Relaxed surfaces of Co3Si (P63/mmc)

Miller indices refer to the conventional cell with roughly a = 5.0 Å, c = 4.0 Å. A slab's termination, or an adsorbate's site, needn't be the most stable one. Unless it was free, the lattice is the bulk crystal's, which may come from another functional.

A (10-10) slab (12 Co and 4 Si atoms, net moment 14.7 μB), relaxed in RPBE:
16
Lattice="4.0262 0 0 0 5.0146 0 0 0 21.29" pbc="T T F"
Si 3.02 0 7.152
Co 3.02 2.507 7.152
Co 1.007 1.21 7.679
Co 1.007 3.805 7.679
Co 3.02 1.228 9.256
Co 3.02 3.787 9.256
Si 1.007 0 9.946
Co 1.007 2.507 9.864
Si 3.02 2.507 11.344
Co 3.02 0 11.426
Co 1.007 1.28 12.034
Co 1.007 3.735 12.034
Co 3.02 1.297 13.611
Co 3.02 3.717 13.611
Co 1.007 0 14.138
Si 1.007 2.507 14.138

A (10-10) slab with O added as an adsorbate (24 Co, 1 O and 8 Si atoms, net moment 29.1 μB), relaxed in RPBE with the first 16 atoms held:
33
Lattice="4.0262 5.0146 0 -4.0262 5.0146 0 0 0 21.29" pbc="T T F"
Co -1.007 2.507 5.902
Si -1.007 5.015 5.902
Si 3.02 5.015 5.902
Co -1.007 7.522 5.902
Co -3.02 3.805 6.429
Co 1.007 3.805 6.429
Co -3.02 6.224 6.429
Co 1.007 6.224 6.429
Co -1.007 3.787 8.006
Co 3.02 3.787 8.006
Co -1.007 6.242 8.006
Co 3.02 6.242 8.006
Co 1.007 2.507 8.614
Co 1.007 7.522 8.614
Si -3.02 5.015 8.696
Si 1.007 5.015 8.696
Si -1.005 2.507 10.088
Si -1.007 7.526 10.082
Co -1.026 5.056 10.158
Co 3.042 5.052 10.182
Co 1.006 3.759 10.764
Co 1.047 6.306 10.798
Co 1.004 8.771 10.771
Co 0.988 1.309 10.887
Co -1.012 3.664 12.256
Co -0.991 6.251 12.312
Co -1.008 8.657 12.299
Co 3.005 6.203 12.49
Co 0.98 4.967 12.885
Si 1.007 7.48 12.876
Si 1.025 2.563 12.981
Co -2.99 4.872 13.021
O 0.397 1.386 14.028

A (10-10) slab with O added as an adsorbate (24 Co, 1 O and 8 Si atoms, net moment 29.7 μB), relaxed in RPBE with the first 16 atoms held:
33
Lattice="4.0262 5.0146 0 -4.0262 5.0146 0 0 0 21.29" pbc="T T F"
Co -1.007 2.507 5.902
Si -1.007 5.015 5.902
Si 3.02 5.015 5.902
Co -1.007 7.522 5.902
Co -3.02 3.805 6.429
Co 1.007 3.805 6.429
Co -3.02 6.224 6.429
Co 1.007 6.224 6.429
Co -1.007 3.787 8.006
Co 3.02 3.787 8.006
Co -1.007 6.242 8.006
Co 3.02 6.242 8.006
Co 1.007 2.507 8.614
Co 1.007 7.522 8.614
Si -3.02 5.015 8.696
Si 1.007 5.015 8.696
Si -1.004 2.523 10.082
Si -1.009 7.537 10.082
Co -1.033 5.042 10.156
Co 3.046 5.042 10.156
Co 1.007 3.762 10.776
Co 1.007 6.304 10.787
Co 1.007 8.774 10.797
Co 1.007 1.318 10.917
Co -0.992 3.673 12.309
Co -0.974 6.264 12.305
Co 2.987 6.264 12.305
Co -1.022 8.688 12.309
Co 1.007 4.964 12.912
Si 1.007 7.485 12.892
Si 1.007 2.55 13.07
Co -3.02 4.894 13.062
O 1.007 1.359 14.241
